Relaxed crystal structures

Li2Ag2Ge (R-3m), relaxed in r2SCAN:
{"group": "R-3m", "cell": {"a": 4.456, "c": 13.743}, "sites": [["Li", "6c", 0, 0, 0.1987], ["Ag", "6c", 0, 0, 0.3972], ["Ge", "3a", 0, 0, 0]]}

Li2Tb2Ni15 (R-3m), relaxed in r2SCAN:
{"group": "R-3m", "cell": {"a": 8.257, "c": 11.927}, "sites": [["Li", "6c", 0, 0, 0.0933], ["Tb", "6c", 0, 0, 0.3434], ["Ni", "9d", 0.5, 0, 0.5], ["Ni", "18f", 0.3047, 0, 0], ["Ni", "18h", 0.1664, 0.8336, 0.4913]]}

TbCuZn2 (Cmcm), relaxed in r2SCAN:
{"group": "Cmcm", "cell": {"a": 4.214, "b": 9.459, "c": 6.916}, "sites": [["Tb", "4c", 0, 0.0737, 0.25], ["Cu", "4c", 0, 0.7823, 0.25], ["Zn", "8f", 0, 0.3616, 0.0591]]}

Sc2AuGe (P21/m), relaxed in r2SCAN:
{"group": "P2_1/m", "cell": {"a": 5.504, "b": 4.11, "c": 7.5, "beta": 109.99}, "sites": [["Sc", "2e", 0.2182, 0.25, 0.43], ["Sc", "2e", 0.2157, 0.25, 0.9272], ["Au", "2e", 0.6759, 0.25, 0.2935], ["Ge", "2e", 0.6735, 0.25, 0.7932]]}

Sc2PtAs (P21/m), relaxed in r2SCAN:
{"group": "P2_1/m", "cell": {"a": 5.409, "b": 4.001, "c": 7.583, "beta": 111.18}, "sites": [["Sc", "2e", 0.2086, 0.25, 0.4395], ["Sc", "2e", 0.2276, 0.25, 0.9173], ["Pt", "2e", 0.6678, 0.25, 0.2911], ["As", "2e", 0.6873, 0.25, 0.7963]]}
